Relaxed structures: amorphous SiO2/HfO2 with an oxide layer of 50% Cs and 50% Na

Each slab has the added oxide between SiO2 below and HfO2 above. Learned potentials melted, quenched and relaxed it. DFT then relaxed only its middle, for up to 12 steps.

A slab (Cs4Hf24Na4O100Si24), relaxed in r2SCAN:
156
Lattice="10.5 0 0 0 10.5 0 0 0 29" pbc="T T F"
O 4.412 6.795 5.148
O 7.144 5.593 5.249
O 6.762 8.245 5.288
O 9.366 8.758 5.296
O 7.743 0.365 5.482
O 1.712 7.989 5.478
O 9.973 4.476 5.731
O 1.966 5.513 5.684
Si 6.051 6.814 5.663
Si 2.872 6.86 5.869
Si 7.913 9.271 5.877
O 7.751 3.126 6.027
Si 8.308 4.665 6.053
Si 0.274 8.526 6.116
O 5.55 1.588 6.158
Si 7.18 1.645 6.357
Si 0.908 4.649 6.59
O 0.64 10.018 6.607
O 3.124 0.401 6.709
O 1.903 3.441 7.113
Si 4.538 0.977 7.276
O 5.881 6.712 7.275
O 10.245 7.582 7.316
O 3.268 7.054 7.447
O 8.402 5.485 7.45
O 7.734 9.245 7.526
Si 1.796 0.036 7.579
O 4.245 4.676 7.651
O 7.498 1.3 7.935
O 0.429 5.288 8.023
Si 4.544 6.226 8.033
Si 3.195 3.532 8.125
Si 9.655 6.299 8.101
O 5.365 10.351 8.126
O 4.045 2.17 8.234
O 1.057 1.199 8.473
Si 6.973 10.341 8.484
O 2.264 9.379 8.624
O 3.029 3.855 9.672
O 4.328 6.217 9.66
O 9.429 6.71 9.654
O 7.095 9.869 9.99
Si 0.704 1.305 10.097
Si 2.185 9.276 10.232
O 9.698 0.761 10.307
Cs 7.651 3.418 10.422
O 1.129 8.086 10.496
O 1.81 0.292 10.709
Si 3.746 4.983 10.66
O 0.888 2.764 10.845
Si 10.165 7.561 10.887
O 5.813 1.437 10.965
Na 3.77 1.884 10.961
O 3.552 8.993 10.997
O 9.227 8.805 11.246
Si 6.521 0.112 11.374
O 4.939 4.524 11.56
O 2.342 5.047 11.569
Si 9.398 10.38 11.733
Si 1.532 3.696 12.06
O 10.247 6.568 12.146
Cs 6.894 6.858 12.088
O 7.9 0.349 12.21
O 5.656 9.509 12.23
Si 4.056 9.412 12.514
O 10.476 0.198 12.787
O 3.468 0.362 12.9
O 2.583 2.78 12.909
O 0.37 4.274 13.056
O 3.474 8.235 13.441
Si 0.327 5.878 13.514
Na 4.312 4.902 13.76
Si 2.929 1.503 13.941
O 1.862 6.26 13.919
Cs 9.26 1.867 14.595
O 5.895 6.287 14.607
Si 2.454 7.653 14.581
O 9.848 6.209 14.733
O 1.647 1.109 14.799
O 4.155 1.906 14.926
O 1.173 8.545 14.949
O 5.362 9.481 15.037
O 3.372 7.259 15.868
Hf 5.729 7.686 15.875
O 7.804 7.974 16.184
O 9.64 9.807 16.194
Hf 4.907 0.499 16.263
Hf 9.842 7.614 16.265
Hf 1.272 10.305 16.33
Cs 7.651 4.604 16.389
O 6.907 1.112 16.793
O 3.16 10.258 16.773
Na 2.383 3.088 17.153
Hf 7.999 9.872 17.334
O 0.726 1.4 17.442
O 1.502 5.266 17.429
O 1.005 8.399 17.467
O 5.939 9.263 17.537
O 5.133 6.456 17.569
O 9.577 6.324 17.711
Hf 2.907 6.662 17.838
O 4.746 1.778 17.982
O 9.397 3.599 18.599
O 8.507 0.966 18.724
O 8.902 8.798 18.711
Hf 6.535 1.697 18.823
Hf 0.173 5.105 18.926
O 3.532 5.053 18.999
O 3.441 8.179 19.017
Hf 10.306 1.872 19.148
Hf 5.373 5.316 19.323
Hf 0.224 8.703 19.328
Hf 5.261 8.693 19.332
O 6.357 3.579 19.617
Na 3.384 2.281 19.716
O 1.198 3.368 19.747
O 0.895 0.022 19.784
O 6.151 0.007 19.826
O 1.052 6.886 19.762
O 6.28 7.051 19.848
O 10.305 1.756 21.427
O 5.05 5.256 21.45
O 10.304 5.254 21.427
O 10.303 8.755 21.427
O 5.051 1.757 21.451
O 5.05 8.756 21.451
O 2.333 1.749 21.636
O 7.578 1.758 21.635
O 2.332 5.251 21.634
O 7.577 5.256 21.635
O 2.333 8.751 21.637
O 7.575 8.757 21.637
Hf 1.219 0 21.915
Hf 6.463 0.007 21.932
Hf 1.218 3.5 21.912
Hf 6.463 3.506 21.933
Hf 1.218 7.001 21.912
Hf 6.463 7.005 21.933
Hf 3.798 1.75 23.034
Hf 9.055 1.755 23.015
Hf 3.797 5.25 23.032
Hf 9.055 5.254 23.015
Hf 3.799 8.75 23.034
Hf 9.054 8.755 23.015
O 5.093 0.004 23.407
O 7.907 0.008 23.45
O 10.346 0.005 23.383
O 2.651 3.5 23.45
O 5.094 3.504 23.408
O 10.349 3.502 23.383
O 5.094 7.002 23.407
O 7.908 7.005 23.449
O 10.347 7.005 23.382
O 2.65 0 23.455
O 7.909 3.507 23.451
O 2.65 7 23.451

A slab (Cs4Hf24Na4O100Si24), relaxed in r2SCAN:
156
Lattice="10.5 0 0 0 10.5 0 0 0 29" pbc="T T F"
O 4.008 6.889 5.102
O 0.987 2.714 5.24
O 1.86 5.415 5.228
O 1.375 8.033 5.286
O 0.278 0.039 5.433
O 5.607 4.732 5.472
O 6.736 7.254 5.487
O 9.162 8.438 5.64
Si 2.464 6.873 5.699
O 5.872 1.86 5.823
Si 5.41 6.345 5.796
Si 0.933 4.253 5.862
Si 0.179 8.973 5.939
O 9.908 4.815 5.967
Si 1.073 1.298 6.092
O 6.916 9.828 6.086
O 2.594 0.757 6.313
Si 6.163 3.413 6.29
O 7.766 3.491 6.308
Si 7.649 8.38 6.278
Si 6.219 0.589 6.82
Si 8.824 4.387 7.108
O 2.664 7.051 7.319
O 1.383 4.031 7.391
O 5.21 6.527 7.395
O 4.829 0.07 7.516
O 0.377 8.959 7.537
O 0.527 1.597 7.622
Si 3.307 0.58 7.768
O 5.564 3.476 7.79
O 8.032 5.595 7.788
O 7.292 1.156 7.932
O 7.77 8.082 7.888
Si 3.836 6.4 8.246
O 9.531 3.603 8.348
O 3.392 2.081 8.39
Si 0.557 3.048 8.37
O 3.46 4.846 8.368
Si 4.21 3.451 8.654
O 2.446 10.055 8.73
Si 7.834 6.775 8.856
Si 1.087 9.23 8.938
Si 7.56 1.05 9.587
O 9.236 6.775 9.665
O 4.067 7.104 9.66
O 1.163 3.302 9.844
O 1.198 7.827 9.769
O 6.627 6.534 9.886
O 0.218 10.217 9.874
O 8.808 1.998 10.11
O 8.109 10.057 10.124
O 4.472 3.422 10.201
O 6.311 1.487 10.527
Si 10.479 7.116 10.599
Si 5.277 6.906 10.792
Si 9.534 9.894 10.916
O 0.549 5.695 11.215
Si 1.039 4.102 11.261
O 9.881 8.39 11.533
Si 4.205 4.077 11.625
Si 9.158 2.133 11.704
O 4.77 5.577 11.652
O 5.448 8.136 11.719
O 2.547 4.048 11.935
O 10.359 3.213 12.018
O 9.632 0.561 12.086
Si 6.23 1.863 12.185
Cs 3.273 9.831 12.188
O 7.78 2.483 12.476
O 5.127 3.086 12.525
O 5.849 0.619 13.038
Na 6.876 9.152 13
Na 10.147 9.799 14.141
O 8.296 8.897 14.636
O 2.898 8.922 15
Cs 8.168 5.524 15.101
Cs 3.04 5.762 15.338
Cs 4.023 1.941 15.378
Na 4.894 9.188 15.695
O 0.887 10.463 15.84
O 0.72 7.689 15.936
Si 1.659 9.021 16
O 6.119 3.83 16.289
O 6.371 7.567 16.38
Na 7.742 2.162 16.458
Hf 7.825 8.943 16.468
O 6.672 0.059 16.572
O 2.239 1.919 17.618
O 9.717 1.761 17.69
O 9.431 5.984 17.705
O 1.838 9.086 17.678
O 9.499 9.11 17.713
O 1.744 5.734 17.812
Hf 0.847 0.605 17.869
O 4.388 5.631 17.906
Hf 0.525 7.21 18.008
O 4.475 9.134 17.972
O 4.991 2.029 18.156
Hf 5.786 4.035 18.176
Hf 5.563 7.285 18.262
Hf 5.817 0.193 18.492
O 7.657 3.508 18.737
O 6.982 8.748 18.715
O 6.786 5.856 18.934
O 7.502 0.62 19.443
Hf 3.215 2.164 19.449
Hf 8.672 5.43 19.418
Hf 8.921 2.14 19.475
Hf 2.942 5.514 19.467
Hf 3.07 9.085 19.547
O 2.058 0.356 19.586
Hf 8.706 9.284 19.571
O 2.102 3.761 19.689
O 1.873 7.426 19.676
O 9.997 0.334 19.932
O 4.598 3.884 19.946
O 9.601 7.376 19.891
O 9.827 3.878 20.031
O 4.484 7.416 19.99
O 4.554 0.248 20.051
O 3.382 2.105 21.649
O 8.632 2.108 21.638
O 3.382 5.604 21.65
O 8.636 5.61 21.635
O 3.378 9.112 21.65
O 8.632 9.118 21.635
O 0.664 2.109 21.841
O 5.91 2.106 21.843
O 0.664 5.606 21.837
O 5.91 5.609 21.836
O 0.661 9.11 21.843
O 5.908 9.109 21.837
Hf 4.793 0.358 22.133
Hf 10.047 0.361 22.123
Hf 4.796 3.857 22.13
Hf 10.049 3.857 22.12
Hf 4.795 7.358 22.13
Hf 10.051 7.358 22.119
Hf 2.133 2.106 23.235
Hf 7.387 2.107 23.226
Hf 2.132 5.603 23.233
Hf 7.386 5.609 23.22
Hf 2.131 9.107 23.236
Hf 7.385 9.109 23.222
O 3.429 0.357 23.611
O 8.681 0.361 23.598
O 3.43 3.853 23.606
O 8.68 3.859 23.591
O 3.43 7.356 23.606
O 6.242 7.36 23.65
O 8.683 7.361 23.588
O 0.986 0.359 23.657
O 6.239 0.356 23.655
O 0.985 3.858 23.657
O 6.24 3.861 23.651
O 0.988 7.355 23.651

A slab (Cs4Hf24Na4O100Si24), relaxed in r2SCAN:
156
Lattice="10.5 0 0 0 10.5 0 0 0 29" pbc="T T F"
O 7.545 0.778 5.011
O 10.329 0.141 5.128
O 1.851 8.677 5.239
O 4.796 1.503 5.355
O 2.276 0.732 5.505
O 6.737 3.185 5.523
O 2.401 5.958 5.457
Si 8.825 0.057 5.74
O 4.416 7.71 5.74
O 8.548 8.969 5.735
Si 6.364 1.635 5.768
Si 1.202 10.078 5.833
O 6.147 5.694 5.935
Si 2.773 7.508 5.893
O 2.776 3.269 6.015
Si 3.366 1.736 6.122
Si 2.027 4.667 6.425
O 0.393 4.509 6.471
Si 6.69 4.343 6.636
O 9.346 6.672 6.676
Si 5.548 6.995 6.697
Si 8.456 7.984 7.001
O 8.212 4.478 7.179
O 6.854 7.806 7.209
O 8.913 0.657 7.272
Si 9.656 5.201 7.287
O 6.475 1.238 7.351
O 0.888 9.844 7.423
O 2.497 7.604 7.492
O 3.584 1.217 7.638
O 5.593 3.934 7.778
O 2.55 5.073 7.913
O 4.798 6.534 8.057
Si 7.773 1.135 8.334
O 9.142 8.653 8.305
Si 3.217 6.475 8.403
Na 0.364 2.091 8.489
Si 0.05 9.358 8.725
O 10.115 5.268 8.834
O 8.525 2.398 9
Si 3.67 1.12 9.258
O 7.385 0.033 9.406
Si 5.334 3.775 9.453
O 10.232 0.257 9.578
O 4.228 2.598 9.677
O 4.526 10.35 9.745
O 2.161 0.992 9.863
O 1.108 8.9 9.885
O 2.976 6.665 9.959
O 4.97 5.134 10.182
O 7.939 6.429 10.212
O 6.595 3.22 10.333
Si 9.313 5.502 10.273
Si 8.11 2.763 10.552
Si 1.064 10.449 10.609
O 5.189 7.849 10.687
O 9.103 4.003 10.905
Si 4.297 6.459 10.954
Si 7.667 10.37 10.992
Si 4.838 9.408 11.101
O 8.604 9.03 11.212
O 9.977 6.58 11.335
O 8.216 1.389 11.443
Si 8.5 7.416 11.464
O 6.259 10.076 11.687
O 0.868 0.235 12.111
O 3.745 9.527 12.206
O 3.941 6.163 12.435
O 7.818 7.232 12.898
Cs 3.329 1.557 13.256
Cs 1.345 5.252 13.388
Na 4.373 7.922 13.753
O 8.625 4.906 13.974
Si 7.856 6.233 14.24
Cs 10.306 9.613 14.422
O 6.25 6.139 14.729
O 3.625 6.181 15.388
O 4.945 3.831 15.455
O 8.456 7.154 15.479
O 3.071 9.071 15.533
Si 5.045 5.437 15.626
O 0.787 7.095 15.614
Cs 8.535 2.95 15.912
O 6.018 8.861 16.016
O 3.458 1.146 16.317
Hf 2.552 7.498 16.48
Hf 4.532 9.949 16.701
O 6.074 1.139 16.891
Hf 4.383 2.695 17.017
Hf 6.875 7.345 16.996
O 5.497 5.807 17.141
Hf 9.943 6.886 17.096
O 0.222 5.04 17.505
O 8.185 5.766 17.614
O 8.658 8.489 17.655
O 2.898 3.71 17.841
O 4.005 8.196 17.867
O 1.118 7.977 17.983
O 4.753 10.469 18.72
Hf 6.429 1.201 18.804
O 5.284 2.756 18.817
Hf 1.261 4.156 18.831
O 8.081 3.062 18.907
O 0.532 2.187 19
O 6.569 7.673 19.014
O 8.419 0.512 19.129
Na 4.768 4.973 19.215
Na 1.697 0.277 19.329
Hf 8.326 5.143 19.493
O 9.646 6.933 19.599
Hf 8.42 8.888 19.592
O 2.097 5.833 19.67
Hf 4.844 8.715 19.683
Hf 1.142 7.596 19.939
Hf 9.353 2.112 19.979
O 10.026 4.211 20.278
O 2.904 9.013 20.258
O 10.273 9.419 20.28
O 6.578 9.813 20.307
O 6.661 4.882 20.362
O 1.352 2.982 21.929
O 4.853 2.982 21.926
O 8.355 2.984 21.924
O 1.345 8.233 21.922
O 4.854 8.232 21.922
O 8.364 8.234 21.922
O 1.352 0.261 22.116
O 4.853 0.257 22.117
O 8.355 0.26 22.113
O 1.35 5.508 22.118
O 4.851 5.507 22.118
O 8.352 5.51 22.113
Hf 3.099 4.393 22.411
Hf 6.603 4.394 22.408
Hf 10.1 4.391 22.409
Hf 3.1 9.646 22.405
Hf 6.605 9.645 22.403
Hf 10.103 9.641 22.407
Hf 1.352 1.726 23.511
Hf 4.853 1.729 23.508
Hf 8.355 1.727 23.507
Hf 1.349 6.98 23.506
Hf 4.852 6.979 23.505
Hf 8.354 6.979 23.504
O 3.102 0.58 23.932
O 6.604 0.58 23.931
O 10.102 0.576 23.934
O 3.102 3.022 23.884
O 6.604 3.021 23.879
O 10.098 3.019 23.883
O 3.101 5.833 23.933
O 6.603 5.832 23.932
O 10.1 5.828 23.934
O 3.098 8.273 23.873
O 6.605 8.272 23.873
O 10.103 8.271 23.884

A slab (Cs4Hf24Na4O100Si24), relaxed in r2SCAN:
156
Lattice="10.5 0 0 0 10.5 0 0 0 29" pbc="T T F"
O 3.939 5.173 5.138
O 6.318 6.711 5.115
O 8.316 8.392 5.294
O 9.181 1.003 5.435
O 1.421 1.264 5.369
O 1.202 4.577 5.433
O 3.978 0.631 5.57
O 8.992 4.563 5.632
O 10.44 6.802 5.641
O 5.67 9.144 5.602
O 0.269 9.429 5.57
O 6.534 1.057 5.794
Si 5.37 5.598 5.807
Si 6.825 8.054 5.876
Si 0.126 0.5 5.952
O 6.305 4.277 5.963
Si 2.709 4.539 6.026
Si 9.786 8.22 6
Si 10.389 5.257 6.114
Si 5.329 0.082 6.244
Si 2.78 1.459 6.238
O 3.137 3.019 6.323
Si 7.97 1.132 6.517
Si 7.769 4.099 6.622
O 8.038 2.604 7.152
O 4.993 6.322 7.207
O 2.613 5.385 7.41
O 7.034 8.044 7.505
O 0.086 0.824 7.565
O 9.595 8.329 7.615
O 8.042 10.459 7.628
O 2.591 0.856 7.739
O 10.423 5.112 7.749
O 5.168 0.045 7.867
O 7.86 4.992 7.971
Si 8.206 8.943 8.194
Si 3.793 6.082 8.251
Si 1.27 0.757 8.666
Si 9.235 4.966 8.841
O 3.108 7.49 8.866
O 1.479 9.721 9.187
Si 4.954 0.347 9.411
O 4.348 5.223 9.477
O 9.401 3.579 9.711
O 1.161 1.841 9.819
Si 2.674 8.773 9.764
O 8.199 8.87 9.797
O 4.246 1.746 9.867
O 6.469 0.463 9.984
O 9.109 6.125 9.959
O 4.066 9.632 10.057
O 6.68 5.319 10.749
Si 5.044 5.322 10.971
Si 8.114 5.836 11.234
Si 9.316 3.157 11.296
O 2.108 8.513 11.278
Si 4.274 2.32 11.399
Si 8.439 8.755 11.396
Si 6.94 0.884 11.471
Si 1.148 1.883 11.453
O 8.119 2.022 11.514
O 4.746 3.824 11.594
O 9.991 8.84 11.762
O 2.706 2.257 11.936
O 4.53 6.468 11.885
O 0.94 0.399 12.031
O 7.952 7.291 11.962
O 5.493 1.398 12.139
O 8.844 4.573 12.052
O 7.559 9.984 12.096
Si 0.981 9.261 12.272
Na 4.066 8.545 12.411
O 1.368 8.903 13.748
Cs 2.783 5.088 14.136
Cs 1.369 1.576 15.248
Cs 6.38 1.757 15.203
Cs 6.555 8.2 15.192
Na 8.261 4.879 15.337
Na 0.121 8.128 15.423
Na 2.938 8.642 15.379
O 4.012 6.77 15.843
O 9.193 3 15.855
O 3.804 3.212 15.915
O 8.995 6.827 15.854
O 4.303 10.274 15.862
O 7.849 4.919 17.583
O 2.775 8.566 17.597
O 7.998 1.281 17.689
O 2.759 1.37 17.694
O 10.434 4.938 17.668
O 5.338 8.474 17.742
O 0.037 8.573 17.654
O 8.013 8.582 17.727
O 0.018 1.346 17.771
O 5.325 1.469 17.774
Hf 9.162 3.141 17.838
O 4.972 4.937 17.797
Hf 9.091 6.668 17.834
Hf 4.078 6.86 17.787
Hf 4.043 3.055 17.866
Hf 4.026 10.218 17.929
Hf 9.188 10.192 18.242
O 2.4 6.477 18.918
O 2.412 3.429 19.029
Hf 1.38 8.429 19.147
Hf 1.383 1.463 19.221
Hf 6.526 4.932 19.205
Hf 6.646 1.447 19.298
Hf 1.108 4.959 19.287
Hf 6.642 8.451 19.294
O 7.72 3.194 19.372
O 7.698 6.669 19.378
O 2.479 10.185 19.448
O 5.22 3.177 19.719
O 10.451 3.165 19.689
O 5.205 6.721 19.678
O 10.445 6.75 19.661
O 5.242 10.197 19.681
O 7.79 10.2 19.687
O 0.007 10.166 19.755
O 1.118 1.439 21.371
O 6.369 1.44 21.373
O 1.119 4.949 21.369
O 6.369 4.945 21.373
O 1.121 8.446 21.37
O 6.37 8.446 21.373
O 3.841 1.449 21.567
O 9.091 1.45 21.567
O 3.842 4.949 21.567
O 9.09 4.949 21.565
O 3.841 8.448 21.566
O 9.093 8.447 21.566
Hf 4.956 3.199 21.859
Hf 10.205 3.2 21.856
Hf 4.957 6.7 21.856
Hf 10.207 6.699 21.854
Hf 4.957 10.199 21.856
Hf 10.207 10.199 21.854
Hf 2.371 1.446 22.955
Hf 7.621 1.446 22.957
Hf 2.37 4.948 22.955
Hf 7.622 4.948 22.957
Hf 2.371 8.447 22.955
Hf 7.623 8.447 22.956
O 1.078 3.2 23.325
O 6.328 3.198 23.331
O 1.077 6.7 23.327
O 6.328 6.702 23.329
O 1.078 10.198 23.327
O 6.329 10.199 23.329
O 3.519 3.198 23.383
O 8.769 3.2 23.383
O 3.519 6.698 23.381
O 8.77 6.696 23.381
O 3.518 10.198 23.38
O 8.77 10.197 23.379

A slab (Cs4Hf24Na4O100Si24), relaxed in r2SCAN:
156
Lattice="10.5 0 0 0 10.5 0 0 0 30" pbc="T T F"
O 1.486 5.811 5.446
O 1.448 0.438 5.74
O 2.027 2.975 5.702
O 0.643 8.482 5.803
O 9.312 0.175 6.121
O 3.98 1.221 6.118
O 10.128 4.132 6.199
Si 1.259 4.335 6.16
O 6.756 0.891 6.283
Si 2.407 1.551 6.436
Si 1.515 7.2 6.356
O 5.111 9.277 6.364
Si 0.287 9.986 6.362
O 3.102 7.544 6.569
Si 5.26 0.381 6.688
Si 8.188 0.898 7.095
Si 4.492 8.036 7.247
O 8.543 2.497 7.422
O 7.865 5.227 7.376
O 5.612 6.841 7.443
Si 9.067 4.085 7.455
O 1.867 4.511 7.663
O 0.76 6.857 7.762
O 0.387 9.993 7.985
O 2.063 1.444 8.066
Si 6.961 6.324 8.241
O 5.217 0.581 8.289
O 8.077 10.421 8.44
Si 0.943 5.465 8.583
O 10.018 4.666 8.706
O 7.754 7.709 8.674
O 4.125 8.691 8.704
Si 0.948 0.635 8.987
O 10.408 1.808 9.423
Si 7.732 9.165 9.414
Si 4.861 9.972 9.397
O 6.591 5.393 9.539
O 1.542 5.797 10.024
O 6.242 9.406 10.01
Na 3.805 2.923 10.202
O 8.325 3.408 10.319
O 1.419 10.327 10.292
O 4.046 0.257 10.511
O 8.765 9.234 10.636
Si 9.636 2.497 10.719
Si 7.129 4.447 10.787
O 5.832 3.561 11.288
O 9.055 1.242 11.539
Si 1.035 6.444 11.457
O 1.7 7.94 11.546
O 0.271 3.285 11.555
O 9.935 6.535 11.573
Si 1.403 9.524 11.723
Si 9.026 10.179 11.935
O 7.614 5.408 11.956
Si 4.026 0.367 12.136
O 4.066 1.973 12.399
O 0 9.765 12.472
O 1.558 5.385 12.572
O 2.608 10.224 12.575
Si 5.396 2.982 12.825
Si 8.892 6.032 12.803
O 5.254 10.118 12.825
Si 0.59 4.074 13.007
O 7.878 10.065 13.035
O 6.543 1.874 13.207
O 9.661 4.716 13.448
Si 6.541 0.293 13.63
O 4.968 4.062 13.844
O 8.492 7.098 13.852
O 1.287 3.212 14.107
Na 2.375 1.332 14.363
Cs 5.862 7.423 14.885
Na 3.095 4.401 15
O 6.474 0.001 15.164
O 1.266 10.319 15.505
Cs 9.35 1.106 15.655
O 3.86 0.189 16.067
Cs 0.213 7.482 16.138
Si 2.334 10.459 16.686
O 2.307 5.098 16.922
Hf 5.646 0.192 17.108
Na 0.782 3.341 17.189
O 2.031 1.384 17.519
O 6.966 1.608 17.451
O 2.309 9.057 17.545
O 6.679 9.1 17.602
Cs 7.385 5.013 17.757
O 9.444 3.069 18.731
O 4.445 0.34 18.812
Hf 2.715 5.205 18.76
O 8.945 7.318 18.88
O 3.998 3.508 18.968
O 3.867 6.962 18.969
O 9.339 10.439 18.993
Hf 8.018 1.7 19.18
O 1.258 6.616 19.336
Hf 7.849 8.952 19.28
Hf 2.625 1.827 19.428
O 1.472 3.715 19.391
Hf 2.385 8.443 19.438
O 1.931 10.421 19.716
O 6.761 2.882 20.035
O 6.96 0.214 20.101
O 6.165 5.395 20.248
O 6.188 8.431 20.333
Hf 10.317 3.368 20.545
Hf 10.089 7.036 20.502
Hf 5.13 3.674 20.627
Hf 5.003 6.867 20.649
Hf 5.124 10.329 20.617
Hf 0.101 10.497 20.657
O 0.89 8.589 20.816
O 1.123 1.804 20.877
O 4.044 1.702 21.041
O 9.448 5.179 21.018
O 3.749 8.735 21.03
O 9.117 1.716 21.06
O 3.682 5.238 21.107
O 8.931 8.737 21.102
O 4.989 3.467 22.741
O 10.233 3.471 22.735
O 4.989 6.959 22.747
O 10.236 6.968 22.736
O 4.985 10.464 22.744
O 10.232 10.474 22.732
O 2.458 3.459 22.929
O 7.706 3.476 22.94
O 2.462 6.958 22.934
O 7.707 6.971 22.939
O 2.458 10.459 22.928
O 7.704 10.474 22.935
Hf 3.574 1.711 23.221
Hf 8.82 1.724 23.22
Hf 3.576 5.207 23.224
Hf 8.822 5.223 23.224
Hf 3.575 8.71 23.226
Hf 8.819 8.723 23.219
Hf 0.986 3.459 24.319
Hf 6.235 3.469 24.331
Hf 0.987 6.96 24.32
Hf 6.237 6.966 24.333
Hf 0.985 10.462 24.316
Hf 6.236 10.469 24.329
O 2.134 1.708 24.742
O 4.942 1.719 24.698
O 10.192 1.719 24.692
O 2.131 5.207 24.743
O 4.939 5.211 24.706
O 10.19 5.217 24.698
O 2.13 8.709 24.743
O 4.939 8.716 24.705
O 7.381 8.72 24.748
O 10.189 8.723 24.69
O 7.385 1.72 24.751
O 7.384 5.223 24.757

A slab (Cs4Hf24Na4O100Si24), relaxed in r2SCAN:
156
Lattice="10.5 0 0 0 10.5 0 0 0 29" pbc="T T F"
O 0.8 4.905 5.087
O 2.121 7.28 5.071
O 0.813 2.128 5.433
O 10.127 7.461 5.442
O 3.674 9.359 5.376
O 4.831 1.484 5.481
O 3.021 3.514 5.548
Si 0.868 6.426 5.655
O 6.137 9.443 5.712
Si 1.425 3.586 5.836
O 0.05 10.174 5.845
Si 3.241 7.932 6.043
Si 4.831 10.38 5.955
Si 4.372 2.923 6.236
O 5.405 4.219 6.221
O 4.287 6.705 6.228
Si 9.913 8.779 6.396
O 6.742 6.724 6.464
Si 0.687 0.964 6.582
O 8.355 8.876 6.626
Si 6.857 8.357 6.708
Si 5.452 5.758 6.834
O 2.126 0.716 7.325
O 1.055 6.288 7.274
O 1.073 3.748 7.411
O 4.603 10.493 7.547
O 2.691 8.242 7.561
O 10.264 1.556 7.806
O 4.023 2.496 7.779
O 0.096 8.623 7.858
Si 3.498 0.993 8.177
Si 1.317 7.613 8.164
O 6.269 8.581 8.194
Cs 7.374 1.215 8.374
O 5.309 5.519 8.441
Si 0.381 2.865 8.565
O 9.563 3.634 9.089
O 3.2 0.715 9.72
O 1.664 7.491 9.725
O 1.392 2.713 9.786
O 4.765 7.381 9.836
Si 6.126 8.235 9.779
Si 4.872 5.778 9.974
O 7.398 7.391 10.303
O 7.485 2.779 10.527
O 3.443 5.246 10.521
Si 8.796 3.621 10.557
O 5.834 9.509 10.741
O 8.658 5.174 10.979
O 6.014 5.316 10.979
Si 2.268 8.002 11.179
O 1.713 9.542 11.242
Si 2.656 0.393 11.252
Si 1.019 2.83 11.38
Si 7.396 6.112 11.411
O 9.921 2.88 11.568
O 3.743 8.207 11.836
O 1.724 1.507 11.953
Si 2.691 5.335 11.973
O 4.011 0.257 12.095
O 1.618 4.141 12.069
O 1.804 6.716 12.082
Si 4.88 9.363 12.136
O 7.421 6.551 12.896
Cs 7.087 1.413 13.027
O 3.782 5.161 13.146
O 5.703 9.162 13.438
Cs 9.394 8.312 13.902
Na 5.678 6.961 14.264
O 2.597 0.451 14.652
O 2.85 3.211 14.671
Si 3.667 4.624 14.694
O 5.115 4.41 15.316
O 2.67 5.758 15.319
Si 3.184 1.776 15.397
O 4.77 1.605 15.535
O 1.528 8.188 15.641
Na 5.357 9.768 15.649
O 10.207 0.304 15.704
O 7.851 2.391 15.711
Cs 0.133 3.882 15.677
Hf 1.518 10.216 16.142
Si 2.689 7.163 16.168
O 4.185 7.801 16.18
O 7.584 9.356 16.182
Hf 6.087 2.855 16.422
Hf 8.494 0.622 16.747
O 2.358 1.658 16.814
O 6.475 1.27 17.695
O 2.466 6.863 17.765
O 2.428 9.493 17.807
O 2.404 4.23 17.9
O 8.851 6.652 17.888
Hf 7.613 8.237 17.914
O 6.139 3.967 18.008
Na 0.421 7.939 18.092
O 9.208 9.637 18.133
O 9.277 1.701 18.231
O 6.072 6.731 18.246
O 5.802 9.298 18.194
Na 8.487 3.67 18.371
Hf 4.367 7.809 18.359
Hf 2.476 2.597 18.994
O 1.089 1.127 19.321
O 3.873 1.095 19.338
Hf 5.819 0.394 19.387
Hf 5.684 5.087 19.527
Hf 2.187 5.437 19.485
O 0.434 6.301 19.627
Hf 9.609 0.36 19.69
O 4.044 6.318 19.694
Hf 2.369 10.118 19.667
Hf 8.998 6.364 19.886
O 7.91 8.117 19.939
O 1.094 3.707 20.02
O 4.059 3.773 19.986
O 4.093 9.025 20.021
O 7.643 0.438 20.094
O 7.68 4.83 20.065
O 0.592 9.227 20.075
O 2.43 2.115 21.631
O 5.928 2.116 21.633
O 9.429 2.111 21.635
O 2.43 7.363 21.647
O 5.928 7.364 21.647
O 9.429 7.36 21.645
O 2.429 4.641 21.832
O 5.935 4.641 21.837
O 9.432 4.639 21.832
O 2.43 9.889 21.834
O 5.933 9.889 21.836
O 9.43 9.883 21.839
Hf 0.68 3.526 22.117
Hf 4.181 3.529 22.117
Hf 7.682 3.527 22.12
Hf 0.681 8.774 22.13
Hf 4.18 8.776 22.13
Hf 7.679 8.774 22.132
Hf 2.431 0.865 23.216
Hf 5.931 0.864 23.217
Hf 9.431 0.86 23.219
Hf 2.431 6.108 23.226
Hf 5.932 6.11 23.228
Hf 9.432 6.107 23.226
O 0.683 2.155 23.587
O 4.177 2.157 23.588
O 7.676 2.153 23.59
O 0.68 4.961 23.648
O 4.181 4.962 23.646
O 0.681 7.402 23.602
O 4.179 7.402 23.602
O 7.676 7.401 23.604
O 0.681 10.216 23.649
O 4.181 10.218 23.647
O 7.686 4.96 23.65
O 7.681 10.215 23.652
